Relaxed structures: Fm-3m Au(100) on R-3m AgScO2(01-12)

5 cells of Au(100) on 2 of AgScO2(01-12), with [031] along [2-1-10]; the film is strained by −0.6% and −1.6% in the plane and +1.7% along its normal. The learned potential PET-MAD placed the film on the substrate, for up to three pairs of terminations. DFT then relaxed up to 6 Å on each side of the interface, with the rest of the substrate held and the rest of the film rigid, and the same atoms of each slab alone.

The interface (Ag14Au30O28Sc14), relaxed in r2SCAN+rVV10:
86
Lattice="6.3988 0 0 0 6.4604 0 0 0 43.2" pbc="T T F"
O 3.198 3.623 6.831
O 6.398 3.623 6.831
Ag 3.199 1.649 7.411
Ag 6.398 1.649 7.411
Sc 1.601 4.682 7.421
Sc 4.8 4.682 7.421
O 0 6.079 7.856
O 3.2 6.079 7.856
O 1.6 4.469 9.435
O 4.8 4.469 9.435
Sc 0 5.757 9.94
Sc 3.199 5.757 9.94
Ag 1.601 2.486 10.017
Ag 4.8 2.486 10.017
O 1.601 0.5 10.552
O 4.8 0.5 10.552
O 0 5.272 12.011
O 3.199 5.272 12.011
Sc 1.6 0.061 12.602
Sc 4.799 0.061 12.602
Ag 0 3.292 12.602
Ag 3.199 3.292 12.602
O 0 1.311 13.193
O 3.199 1.311 13.193
O 1.6 6.064 14.666
O 4.799 6.064 14.666
Sc 0 0.854 15.257
Sc 3.199 0.854 15.257
Ag 1.6 4.084 15.257
Ag 4.799 4.084 15.257
O 1.6 2.103 15.848
O 4.799 2.103 15.848
O 0 0.396 17.321
O 3.199 0.396 17.321
Sc 1.6 1.646 17.912
Sc 4.799 1.646 17.912
Ag 0 4.876 17.912
Ag 3.199 4.876 17.912
O 0 2.896 18.503
O 3.199 2.896 18.503
O 1.6 1.193 19.969
O 4.797 1.197 19.968
Ag 1.582 5.672 20.53
Ag 4.816 5.677 20.523
Sc 3.199 2.417 20.567
Sc 6.398 2.413 20.571
O 1.589 3.694 21.113
O 4.807 3.703 21.105
O 3.205 2.081 22.604
O 6.389 2.065 22.636
Sc 1.624 3.37 23.129
Sc 4.775 3.41 23.125
Ag 0.038 0.103 23.312
O 3.178 4.591 23.595
O 0.011 4.521 23.701
Ag 3.358 0.334 23.895
Au 1.377 1.105 25.823
Au 3.915 2.343 25.903
Au 0.063 3.617 25.914
Au 2.674 4.947 25.93
Au 5.247 6.311 25.964
Au 0.762 5.614 27.946
Au 3.289 0.428 27.993
Au 5.887 1.762 27.983
Au 2.025 3.046 27.966
Au 4.596 4.322 27.976
Au 3.944 2.38 30.046
Au 5.253 6.276 30.04
Au 1.397 1.107 30.053
Au 0.105 3.689 30.073
Au 2.678 4.97 30.074
Au 3.315 0.453 32.135
Au 5.875 1.745 32.135
Au 2.035 3.038 32.135
Au 4.595 4.33 32.135
Au 0.756 5.622 32.135
Au 1.391 1.09 34.241
Au 3.951 2.382 34.241
Au 0.112 3.675 34.241
Au 2.671 4.967 34.241
Au 5.231 6.259 34.241
Au 3.311 0.445 36.324
Au 5.871 1.737 36.324
Au 2.032 3.03 36.324
Au 4.591 4.322 36.324
Au 0.752 5.614 36.324

The strained slab of Fm-3m Au(100) alone (Au30), relaxed in r2SCAN+rVV10:
30
Lattice="6.3988 0 0 0 6.4604 0 0 0 24" pbc="T T F"
Au 1.405 1.107 6.848
Au 3.965 2.399 6.848
Au 0.125 3.691 6.848
Au 2.685 4.983 6.848
Au 5.244 6.275 6.848
Au 3.324 0.46 8.896
Au 5.884 1.752 8.896
Au 2.045 3.044 8.895
Au 4.604 4.336 8.895
Au 0.765 5.628 8.895
Au 1.404 1.104 10.973
Au 3.964 2.397 10.974
Au 0.125 3.689 10.973
Au 2.684 4.981 10.973
Au 5.244 6.273 10.973
Au 3.324 0.456 13.047
Au 5.883 1.748 13.047
Au 2.044 3.04 13.047
Au 4.604 4.332 13.047
Au 0.764 5.625 13.047
Au 1.4 1.093 15.153
Au 3.96 2.385 15.153
Au 0.12 3.677 15.153
Au 2.68 4.97 15.153
Au 5.239 6.262 15.153
Au 3.32 0.448 17.236
Au 5.88 1.74 17.236
Au 2.04 3.032 17.236
Au 4.6 4.324 17.236
Au 0.761 5.617 17.236
